Relaxed structures from a DFT study of interstitial O near the interface of amorphous HfO2 on amorphous InGaZnO4

They can include metastable forms and reference structures, such as a clean host or a free molecule. Learned potentials proposed many of the starting structures, and made any amorphous part.

A periodic cell (Ga20Hf40In20O160Zn20), relaxed in r2SCAN:
260
Lattice="11 0 0 0 11 0 0 0 26.3517" pbc="T T T"
O 7.893 1.051 0.047
O 6.051 8.4 0.098
In 1.72 9.334 0.229
O 4.359 5.712 0.434
O 5.191 0.086 0.465
Ga 0.843 4.348 0.723
O 3.424 8.272 0.673
O 10.351 5.595 0.844
In 9.551 2.135 0.913
Zn 5.235 2.023 1.014
O 0.198 7.96 1.132
O 7.622 9.774 1.527
Zn 6.956 7.485 1.592
O 7.159 5.412 1.7
In 4.842 9.562 1.819
In 1.882 1.041 1.926
In 9.688 9.556 1.866
O 0.749 10.287 1.856
O 0.74 2.836 1.979
O 1.814 5.369 2.002
Zn 7.273 0.593 2.069
O 3.657 2.153 2.211
Ga 8.986 5.497 2.189
In 3.626 6.587 2.205
O 8.757 7.435 2.311
O 6.638 2.412 2.358
Ga 0.643 6.788 2.501
O 9.277 0.819 2.627
O 9.214 3.652 2.624
O 5.335 7.732 2.791
O 3.21 10.448 2.83
Zn 2.949 3.781 2.894
Zn 6.199 4.184 2.942
O 1.994 7.821 3.155
O 5.83 10.853 3.367
O 4.509 4.867 3.475
O 10.435 5.918 3.627
Ga 1.644 9.619 3.582
Zn 4.228 0.941 3.735
In 0.082 3.84 3.782
Zn 8.164 2.43 3.873
O 10.305 9.252 3.925
O 1.233 0.592 4.101
In 9.075 7.569 4.521
In 10.188 0.336 4.581
O 1.971 3.96 4.575
O 7.608 5.939 4.605
In 5.75 7.092 4.751
Ga 6.803 10.328 4.807
O 6.766 3.219 5.043
O 3.654 6.726 4.987
O 7.235 8.598 4.966
O 10.147 2.592 5.137
O 8.142 0.628 5.169
O 3.722 1.761 5.413
O 2.112 9.422 5.438
In 3.6 4.708 5.601
Ga 7.234 4.735 5.961
In 2.03 0.576 6.116
Zn 5.444 2.106 6.082
Ga 2.984 7.959 6.122
O 5.906 0.059 6.257
O 5.567 5.451 6.392
O 9.899 7.462 6.461
O 10.978 10.707 6.458
O 4.732 8.426 6.704
Zn 0.373 8.758 6.741
Ga 10.613 2.986 6.887
Ga 7.724 0.889 7.033
O 0.107 4.698 7.306
O 8.358 4.782 7.419
O 1.785 7.369 7.354
Ga 9.775 6 7.527
Ga 4.844 10.108 7.455
O 1.001 1.895 7.566
O 9.192 2.075 7.7
O 6.497 2.16 7.731
O 3.17 4.313 7.662
Zn 5.566 6.943 7.696
O 3.138 10.74 7.796
O 8.486 10.447 7.86
Zn 1.686 5.616 8.169
In 10.361 0.298 8.4
O 7.193 7.19 8.648
Zn 2.204 2.729 8.782
O 0.633 9.495 8.752
O 5.843 10.355 8.928
In 7.888 3.279 8.998
Ga 4.465 4.42 9.156
O 4.503 6.293 9.162
In 7.574 9.14 9.156
O 10.414 6.505 9.254
Zn 5.552 1.257 9.446
Ga 2.368 9.996 9.365
O 4.038 2.632 9.501
Ga 10.932 8.237 9.919
O 6.227 4.434 9.958
O 3.697 8.837 9.952
O 2.187 5.587 10.118
O 9.792 0.877 10.281
O 7.125 1.879 10.444
O 9.261 8.728 10.355
O 9.162 3.867 10.547
In 6.397 6.567 10.549
Ga 3.251 7.08 10.452
O 1.999 0.258 10.58
O 1.421 2.831 10.653
Ga 9.7 5.607 10.721
O 6.547 8.752 11.036
O 4.859 0.521 11.147
O 1.386 8.167 11.069
Zn 0.412 1.076 11.229
Ga 4.922 9.703 11.203
In 3.281 1.785 11.45
In 8.181 0.471 11.642
Ga 1.706 4.428 11.566
O 8.246 6.306 11.608
O 4.595 6.67 11.738
Zn 6.673 3.258 11.765
O 0.013 5.183 11.944
O 3.489 3.935 12.033
In 8.749 8.318 12.428
In 9.734 3.268 12.544
O 9.657 10.16 12.477
Ga 4.405 5.259 12.869
Ga 1.265 8.162 12.899
O 4.236 9.281 12.874
O 7.963 2.17 12.989
O 10.892 1.626 13.06
O 6.143 4.509 13.145
O 6.876 10.724 13.196
O 10.593 7.503 13.338
O 2.749 1.133 13.373
O 2.197 6.602 13.365
O 1.254 3.924 13.612
Zn 7.695 5.837 13.712
O 7.374 7.712 13.788
Zn 5.926 8.923 13.78
O 9.409 4.689 14.019
Zn 10.27 10.848 14.034
Hf 0.318 5.718 14.141
Zn 3.333 10.412 14.108
Hf 1.447 2.147 14.473
O 1.877 8.921 14.533
Hf 7.153 1.025 14.695
O 4.307 5.606 14.712
O 5.483 2.316 15.162
Hf 3.141 7.294 15.204
O 8.768 10.997 15.345
O 0.512 0.307 15.439
Hf 5.649 4.295 15.435
O 4.852 8.361 15.446
O 7.332 5.258 15.653
O 8.33 2.501 15.766
O 1.723 5.838 15.785
O 2.803 2.659 15.932
O 0.033 2.796 15.924
O 10.261 6.057 15.902
O 5.899 10.901 15.893
O 3.127 10.828 16.031
Hf 9.164 4.344 16.18
Hf 9.825 1.237 16.538
Hf 4.411 1.264 16.619
Hf 1.291 9.81 16.699
O 7.543 7.867 16.936
Hf 5.983 9.139 17.024
O 2.442 7.998 17.066
O 10.811 8.312 17.12
O 5.382 4.408 17.373
Hf 0.632 6.476 17.404
Hf 1.703 3.349 17.544
O 10.872 4.379 17.656
O 10.285 10.653 17.764
O 8.3 4.679 17.97
O 5.834 1.587 18.069
O 5.132 7.553 18.056
Hf 9.01 8.74 18.124
Hf 6.771 6.153 18.157
O 9.246 1.989 18.327
O 3.418 2.312 18.339
O 7.526 10.134 18.321
O 2.073 10.345 18.392
O 2.105 5.178 18.54
O 4.86 10.128 18.53
O 0.933 1.999 18.74
Hf 3.506 8.575 19.026
Hf 5.211 3.304 19.182
Hf 9.801 3.775 19.29
O 10.58 6.21 19.308
O 8.129 7.222 19.269
Hf 6.275 0.326 19.712
Hf 9.823 0.449 19.656
O 5.822 5.359 19.735
O 1.649 7.814 19.665
Hf 2.552 0.874 19.751
O 9.995 9.147 19.906
O 6.817 2.567 20.214
Hf 1.367 5.809 20.35
O 4.549 1.316 20.423
O 8.618 4.776 20.524
O 2.965 9.965 20.632
O 8.134 0.108 20.716
O 0.569 0.23 20.692
O 0.386 4.098 20.725
O 4.237 7.667 20.685
O 9.709 2.216 20.779
O 4.139 3.881 20.804
Hf 9.252 6.652 20.932
Hf 0.79 9.155 21.051
O 2.265 2.074 21.413
O 5.989 9.983 21.451
Hf 4.661 5.774 21.584
O 0.143 7.082 21.74
Hf 7.528 3.601 21.783
Hf 0.376 2.314 21.908
O 7.946 7.851 21.874
O 2.528 5.966 21.971
Hf 4.125 2.379 22.337
O 6.494 5.256 22.296
Hf 4.181 9.257 22.27
Hf 7.902 9.81 22.336
O 10.094 9.598 22.537
O 2.081 8.712 22.611
O 4.009 0.258 22.854
O 6.161 2.465 22.909
O 8.926 5.615 22.856
O 5.084 7.423 23.103
O 4.141 4.327 23.216
O 8.736 2.906 23.264
Hf 1.522 6.981 23.445
O 0.599 0.859 23.462
O 0.416 3.452 23.552
Hf 7.237 6.762 23.577
O 8.512 0.157 23.952
O 7.254 8.813 24.082
O 3.263 2.161 24.319
Hf 9.673 4.444 24.376
Hf 10.383 10.446 24.359
O 3.959 9.292 24.521
O 6.117 0.333 24.57
Hf 7.329 2.001 24.578
O 0.076 6.051 24.584
O 2.932 6.355 24.7
Hf 4.122 0.269 24.879
O 5.886 5.866 24.896
O 0.602 8.655 24.882
Hf 1.195 2.073 25.022
Hf 3.973 4.35 25.18
O 8.483 6.395 25.245
Hf 4.56 7.427 25.318
O 8.197 3.64 25.599
O 5.542 3.084 25.759
Hf 7.251 10.031 25.782
O 10.797 0.793 25.926
O 10.713 3.327 25.933
Hf 10.149 7.303 25.859
O 9.287 9.275 25.887
O 2.229 3.713 26.019
O 2.38 0.408 26.123
Zn 6.774 4.8 26.267

A periodic cell (Ga40Hf80In40O321Zn40, charge +2, net moment 2 μB), relaxed in HSE06:
521
Lattice="11 11 0 -11 11 0 0 0 26.3517" pbc="T T T"
O -4.982 8.389 0.115
O 6.028 8.403 0.113
O -3.156 12.013 0.069
O 7.86 12.021 0.068
In -9.295 9.294 0.231
In 1.707 9.297 0.238
O 4.344 5.709 0.446
O 4.332 16.707 0.433
O -5.844 11.067 0.467
O 5.148 11.094 0.481
Ga 0.861 4.315 0.721
O -7.589 8.26 0.672
O 3.413 8.264 0.676
Ga 0.869 15.315 0.729
In -1.492 2.138 0.877
O -0.633 5.572 0.866
In -1.514 13.151 0.866
O -0.618 16.578 0.87
Zn -5.784 12.998 1.009
Zn 5.206 13.018 1.024
O 0.194 7.946 1.128
O 0.202 18.946 1.119
O -3.366 9.748 1.533
O 7.646 9.757 1.524
Zn -4.036 7.493 1.596
Zn 6.97 7.489 1.587
O -3.83 5.418 1.69
O -3.822 16.417 1.691
In -6.18 9.55 1.811
In 4.822 9.556 1.803
O -10.26 10.279 1.846
O 0.735 10.281 1.844
In -1.3 20.541 1.844
In -1.309 9.542 1.85
In -9.123 12.023 1.897
In 1.872 12.026 1.897
O 0.784 2.842 2.002
O 1.827 5.367 1.976
Zn 7.255 11.582 2.043
O 0.799 13.85 2.014
O 1.833 16.363 1.992
Zn -3.743 11.573 2.057
Ga -2.011 5.495 2.212
In 3.615 6.598 2.204
O -7.362 13.131 2.198
O 3.634 13.133 2.217
Ga -2.003 16.497 2.213
In 3.619 17.593 2.199
O -2.22 7.432 2.293
O -2.215 18.436 2.288
O -4.391 13.409 2.362
O 6.601 13.416 2.38
Ga 0.642 6.76 2.476
Ga 0.646 17.761 2.471
O -1.772 3.656 2.625
O -1.755 11.869 2.631
O 9.246 11.872 2.635
O -1.764 14.656 2.619
O -5.666 7.736 2.776
O 5.339 7.74 2.765
O -7.802 10.429 2.827
O 3.193 10.423 2.825
Zn 2.915 3.757 2.877
Zn 2.919 14.757 2.905
Zn -4.826 15.201 2.886
Zn 6.166 15.215 2.887
O 1.97 7.815 3.138
O 1.975 18.816 3.133
O 4.483 4.867 3.442
O -5.158 10.839 3.382
O 5.845 10.838 3.375
O 4.482 15.876 3.465
O -0.554 5.917 3.627
Ga -9.38 9.608 3.558
Ga 1.611 9.61 3.557
O -0.548 16.919 3.626
Zn -6.773 11.923 3.703
Zn 4.219 11.908 3.707
In 0.092 3.846 3.776
Zn -2.858 13.45 3.813
Zn 8.134 13.454 3.818
In 0.101 14.851 3.782
O -0.709 9.297 3.913
O -0.707 20.305 3.907
O -9.773 11.611 4.078
O 1.218 11.604 4.078
O -3.359 5.996 4.531
In -1.904 7.602 4.487
O -3.343 17 4.519
In -1.898 18.611 4.478
O 1.976 4.003 4.58
In -0.812 11.383 4.559
In 10.2 11.387 4.557
O 1.983 14.998 4.61
In -5.221 7.19 4.731
In 5.788 7.178 4.709
Ga -4.155 10.381 4.82
Ga 6.859 10.381 4.803
O 3.675 6.813 4.936
O -3.724 8.649 4.97
O 7.276 8.649 4.973
O -4.213 14.269 5.026
O 3.673 17.834 4.954
O 6.787 14.264 5.056
O -0.793 2.641 5.183
O -2.819 11.669 5.214
O 8.188 11.675 5.208
O -0.792 13.641 5.178
O -8.969 9.429 5.425
O 2.019 9.42 5.427
O -7.251 12.719 5.39
O 3.747 12.671 5.41
In 3.645 4.804 5.497
In 3.632 15.836 5.53
Ga -3.755 4.823 5.886
Ga -3.733 15.816 5.869
Zn -5.546 13.157 6.046
Zn 5.449 13.158 6.037
Ga -8.004 8.033 6.116
Ga 2.973 8.002 6.09
In -8.982 11.641 6.062
In 1.994 11.638 6.066
O -5.377 5.615 6.307
O -5.01 11.113 6.293
O 6 11.117 6.276
O -5.367 16.596 6.273
O -1.077 7.515 6.422
O -1.068 18.537 6.407
O -0.047 10.79 6.472
O -0.035 21.792 6.47
O 4.728 8.506 6.635
O -6.251 8.511 6.667
Zn 0.37 8.828 6.688
Zn 0.391 19.836 6.705
Ga -0.358 3.064 6.916
Ga -0.359 14.061 6.914
Ga 7.77 11.999 7.048
Ga -3.247 11.982 7.06
Ga 4.851 10.182 7.343
O 0.063 4.777 7.405
O -2.681 4.906 7.385
O 1.821 7.433 7.389
Ga -6.121 10.176 7.425
O 0.095 15.773 7.387
O -2.637 15.89 7.352
O 1.829 18.444 7.392
O 3.288 4.45 7.517
Ga -1.252 6.1 7.529
Ga -1.216 17.1 7.487
O 1.009 1.951 7.596
Zn 5.563 7.011 7.618
O 1.007 12.945 7.597
O 3.287 15.463 7.561
Zn -5.428 7.024 7.674
O -7.858 10.741 7.667
O 3.131 10.732 7.682
O -4.507 13.244 7.708
O 6.481 13.228 7.719
O -1.803 2.2 7.761
O -1.794 13.185 7.755
Zn 1.757 5.59 7.998
O 8.502 10.637 8.049
Zn 1.765 16.618 8.021
O -2.526 10.624 8.072
In -0.602 11.431 8.422
In 10.437 11.433 8.42
O 7.187 7.286 8.584
O -3.828 7.353 8.672
O 0.568 9.575 8.783
O 0.62 20.591 8.8
In -3.191 3.472 8.922
O 5.794 10.395 8.896
In -3.186 14.472 8.914
O -5.237 10.436 8.978
Zn 2.09 2.339 9.11
Ga 4.28 4.551 9.132
O 4.466 6.485 9.106
In 7.714 9.14 9.145
Zn 2.068 13.366 9.112
Ga -8.604 10.05 9.235
Ga 2.33 10.037 9.22
Ga 4.263 15.581 9.188
O 4.481 17.498 9.172
O -0.765 17.718 9.214
O -0.864 6.69 9.277
In -3.464 9.255 9.262
Zn -5.45 12.381 9.421
Zn 5.546 12.46 9.411
O -7.013 13.727 9.568
O 3.972 13.733 9.608
Ga -0.184 8.327 9.929
O -4.893 15.533 9.864
O 6.109 15.543 9.898
O 3.579 8.941 10.023
O -7.352 8.959 10.007
Ga -0.084 19.335 9.974
O 2.423 5.37 10.058
O 2.474 16.391 10.125
O -8.789 11.547 10.233
O 2.163 11.534 10.224
O -3.807 12.982 10.329
O -0.874 0.967 10.385
In 6.28 6.627 10.446
Ga 3.132 7.114 10.393
O -0.882 11.922 10.412
O 7.166 12.99 10.352
In -4.702 6.646 10.493
Ga 3.159 18.178 10.466
O -1.723 9.095 10.605
Ga 5.1 9.84 10.584
O -1.939 14.945 10.566
Ga -1.405 16.695 10.626
O -1.673 20.066 10.568
O -2.08 3.997 10.676
Ga -1.468 5.73 10.761
O 1.38 2.822 10.901
O 1.339 7.898 10.893
O 6.545 8.785 10.932
O 1.362 13.836 10.895
O 1.4 18.923 10.97
O -4.523 8.822 11.094
Ga -6.111 9.844 11.171
O 5.01 11.528 11.198
O -5.91 11.657 11.274
In -2.631 11.686 11.4
In 8.395 11.721 11.394
O -2.851 17.467 11.405
Zn 0.704 0.792 11.507
Zn 0.684 11.756 11.523
In -7.545 12.846 11.515
In 3.427 12.778 11.51
Ga 1.672 4.494 11.56
O -2.891 6.509 11.589
Ga 1.635 15.515 11.558
O 4.468 6.687 11.689
Zn -4.174 14.267 11.747
Zn 6.99 14.442 11.727
O -0.029 5.348 11.81
O -6.49 6.689 11.78
O -0.046 16.399 11.785
O 3.367 3.848 12.417
In -2.502 8.54 12.536
In 8.516 8.55 12.494
In -0.988 14.287 12.488
O 3.341 14.76 12.472
In -0.984 3.337 12.567
O 0.578 21.143 12.559
Ga 1.041 8.381 12.711
O 0.749 10.143 12.668
Ga 4.444 5.284 12.82
O -6.833 9.4 12.819
Ga 4.425 16.199 12.805
Ga 1.098 19.441 12.835
O -2.818 13.215 12.902
O 8.207 13.238 12.904
O 4.399 9.381 13
O 8.094 10.572 13.038
O -2.889 10.575 13.078
O -4.881 15.47 13.059
O 6.143 15.538 13.079
O 0.229 12.768 13.241
Zn -3.281 16.662 13.249
O 0.217 1.796 13.258
O -0.629 7.697 13.257
O -0.633 18.718 13.27
O -8.053 12.131 13.412
O 1.068 15.243 13.446
O 1.94 17.869 13.414
O 1.143 4.253 13.507
O 1.99 6.98 13.459
Zn -5.525 8.279 13.547
O 5.368 9.857 13.503
O 2.966 12.125 13.461
Zn -3.359 5.849 13.649
O 7.222 7.46 13.576
O -3.807 7.691 13.837
O -1.642 4.801 13.923
O -1.686 15.729 13.886
Hf 0.082 16.957 14.041
Hf 0.167 5.962 14.091
Zn -0.144 10.956 14.116
Zn 10.901 10.95 14.111
Hf 2.019 13.707 14.224
Hf 1.975 2.623 14.264
Zn -7.711 10.373 14.27
O 4.242 5.658 14.62
O 4.183 16.626 14.591
Hf -3.182 12.013 14.715
Hf 7.824 12.047 14.69
Zn 2.769 10.701 14.752
O 1.861 19.948 14.858
O 1.95 8.968 15.061
O 6.118 13.425 15.109
O -4.879 13.377 15.179
Hf 3.006 7.268 15.333
Zn 6.651 7.372 15.299
Hf 2.914 18.206 15.252
O -6.314 8.195 15.35
O -1.554 11.107 15.404
O 9.421 11.099 15.371
Hf 5.489 15.3 15.402
O 4.833 8.188 15.527
Hf -5.613 15.219 15.473
O -3.821 5.307 15.634
O -2.032 2.518 15.684
O 1.623 5.772 15.733
O -2.048 13.514 15.7
O -7.48 13.999 15.725
O 3.503 14.027 15.717
O -3.961 16.419 15.728
O 1.529 16.712 15.696
O -10.019 11.238 15.753
O 1.018 11.187 15.779
O 0.896 13.694 15.834
O -0.939 17.125 15.844
O 0.872 2.718 15.885
O -0.837 6.119 15.875
O -4.465 10.911 15.852
O 6.544 11.047 15.912
Hf -1.996 4.488 16.142
O -7.019 10.693 16.083
Hf -2.062 15.484 16.14
O 4.047 10.786 16.224
Hf -6.085 12.322 16.534
Hf 4.956 12.488 16.548
Hf -0.546 1.364 16.693
Hf -0.519 12.395 16.718
O 7.444 8.403 16.755
Hf -5.284 9.177 16.767
Hf 1.144 20.586 16.843
Hf 5.663 9.433 16.894
O -3.613 8.107 17.002
Hf 1.106 9.546 16.976
O 2.284 18.751 17.162
O -0.328 19.176 17.195
O 2.344 7.741 17.276
O -0.329 8.13 17.294
Hf 0.561 6.297 17.424
Hf 1.999 14.356 17.42
O -0.274 15.185 17.408
O -5.677 15.307 17.443
O 5.401 15.297 17.371
Hf 0.504 17.318 17.37
Hf 1.98 3.333 17.471
O -0.192 4.214 17.47
O -2.769 4.703 17.946
O -6.019 7.448 17.911
O -0.542 10.595 17.89
O 10.43 10.586 17.873
O -2.834 15.623 17.948
O 5.115 7.511 18.036
Hf -4.372 6.176 18.142
Hf -2.062 19.81 18.123
Hf -2.081 8.733 18.213
O -5.006 12.481 18.162
O 6.01 12.538 18.18
O -7.454 13.195 18.21
O 3.573 13.289 18.227
O -1.639 1.977 18.321
O -8.692 10.195 18.295
O 2.318 10.204 18.348
O -1.631 12.956 18.329
Hf -4.465 17.064 18.271
O 1.103 12.885 18.391
O 1.071 1.886 18.451
O 2.049 5.112 18.531
O 2.007 16.128 18.468
O -5.888 9.912 18.622
O -3.067 10.4 18.701
O 7.899 10.427 18.711
O 5.069 9.98 18.762
Hf -7.503 8.476 19.035
Hf 3.511 8.483 19.12
O -2.97 18.206 19.074
O -2.967 7.174 19.234
Hf 5.262 14.275 19.247
Hf -1.231 14.81 19.241
O -0.466 16.997 19.229
Hf -1.191 3.809 19.261
O -0.443 6.006 19.293
Hf -5.783 14.173 19.272
Hf -8.431 11.773 19.647
O -5.248 5.344 19.712
Hf -1.424 11.445 19.667
Hf 9.581 11.462 19.656
Hf 2.602 11.807 19.656
O 1.616 18.752 19.714
O 1.622 7.769 19.777
O -5.279 16.28 19.812
Hf -4.707 11.19 19.857
Hf 6.305 11.274 19.926
O -1.078 8.798 20.04
O -1.092 19.767 19.988
O -4.166 13.569 20.279
O 6.833 13.565 20.301
Hf 1.338 5.75 20.398
O -6.449 12.271 20.387
O 4.544 12.307 20.41
Hf 1.322 16.743 20.35
O -2.398 4.773 20.503
O -2.428 15.82 20.477
O -8.043 9.926 20.618
O -10.549 11.131 20.551
O 0.447 11.169 20.577
O 0.43 14.96 20.609
O 0.449 3.965 20.651
O -6.793 7.599 20.698
O 2.954 9.947 20.665
O -1.326 2.235 20.77
O 4.202 7.584 20.762
O -1.362 13.25 20.776
O -6.926 14.796 20.829
O 4.102 14.841 20.799
Hf -1.794 17.737 20.795
Hf -1.78 6.677 20.89
O -2.923 11.175 21.03
O 8.104 11.189 21.047
Hf 0.71 9.126 21.1
Hf 0.712 20.098 21.052
O -8.755 12.918 21.339
O 2.242 12.959 21.332
O -5.03 9.863 21.502
O 5.978 9.905 21.545
Hf 4.617 16.723 21.613
Hf 4.595 5.686 21.685
O 0.09 17.926 21.707
Hf -3.415 3.604 21.84
O 0.109 6.932 21.767
Hf -3.406 14.6 21.825
Hf 0.369 2.21 21.863
O -3.083 7.773 21.924
Hf 0.352 13.213 21.851
O -3.112 18.761 21.88
O 2.484 5.879 22.019
O 2.484 16.888 21.961
O -4.55 5.212 22.287
Hf -6.869 9.192 22.272
Hf 4.135 9.213 22.312
Hf -6.899 13.301 22.344
Hf 4.096 13.336 22.337
O -4.56 16.186 22.322
Hf -3.119 9.733 22.445
Hf 7.89 9.723 22.441
O 2.028 8.654 22.622
O -0.925 9.518 22.59
O 2.018 19.639 22.58
O -0.924 20.498 22.566
O -6.983 11.196 22.843
O -2.144 5.468 22.86
O 4.009 11.224 22.862
O -4.863 13.443 22.913
O 6.131 13.453 22.927
O -2.152 16.447 22.858
O -5.956 7.366 23.116
O 4.098 4.258 23.249
O 5.051 7.368 23.151
O 4.099 15.28 23.217
O -2.3 2.817 23.34
O -2.301 13.811 23.337
O 0.584 0.782 23.44
O 0.577 11.793 23.444
Hf 1.493 17.91 23.433
O 0.383 3.362 23.514
Hf 1.491 6.927 23.473
O 0.382 14.369 23.503
Hf -3.791 6.678 23.582
Hf -3.773 17.661 23.576
O 8.499 11.028 24.049
O -3.778 8.711 24.145
O 7.261 8.696 24.141
O -2.511 11.039 24.052
O -7.777 13.067 24.294
O 3.233 13.107 24.303
Hf -1.334 4.374 24.391
Hf -0.616 10.396 24.4
Hf -1.335 15.373 24.381
Hf -0.604 21.381 24.38
O -7.097 9.239 24.506
O 3.924 9.261 24.523
O 0.049 5.993 24.595
O -4.905 11.267 24.568
O 6.107 11.267 24.58
Hf -3.744 12.966 24.599
Hf 7.258 12.973 24.609
O 0.052 16.994 24.568
O 2.922 6.327 24.719
O 2.914 17.322 24.69
O -5.148 5.809 24.902
O 0.588 8.6 24.909
Hf -6.904 11.206 24.873
Hf 4.105 11.235 24.887
O -5.129 16.815 24.918
O 0.598 19.595 24.892
Hf 1.179 2.029 24.991
Hf 1.176 13.043 24.989
Hf 3.975 4.344 25.212
O -2.525 6.312 25.249
Hf 3.971 15.337 25.181
O -2.508 17.297 25.25
Hf -6.458 7.4 25.326
Hf 4.558 7.405 25.33
O -2.783 3.568 25.666
O -5.467 14.049 25.748
O 5.534 14.05 25.75
O -2.776 14.552 25.671
Hf -3.746 9.992 25.795
Hf 7.28 9.989 25.786
O -0.227 0.771 25.909
O -0.265 3.297 25.941
Hf -0.869 7.248 25.879
O -1.713 9.216 25.918
O -0.233 11.787 25.916
O -0.26 14.304 25.943
Hf -0.854 18.243 25.866
O -1.697 20.21 25.913
O 2.237 3.66 26.008
O 2.235 14.672 26.004
O -8.647 11.353 26.117
O 2.348 11.364 26.114
Zn -4.174 4.8 26.251
Zn -4.16 15.791 26.254
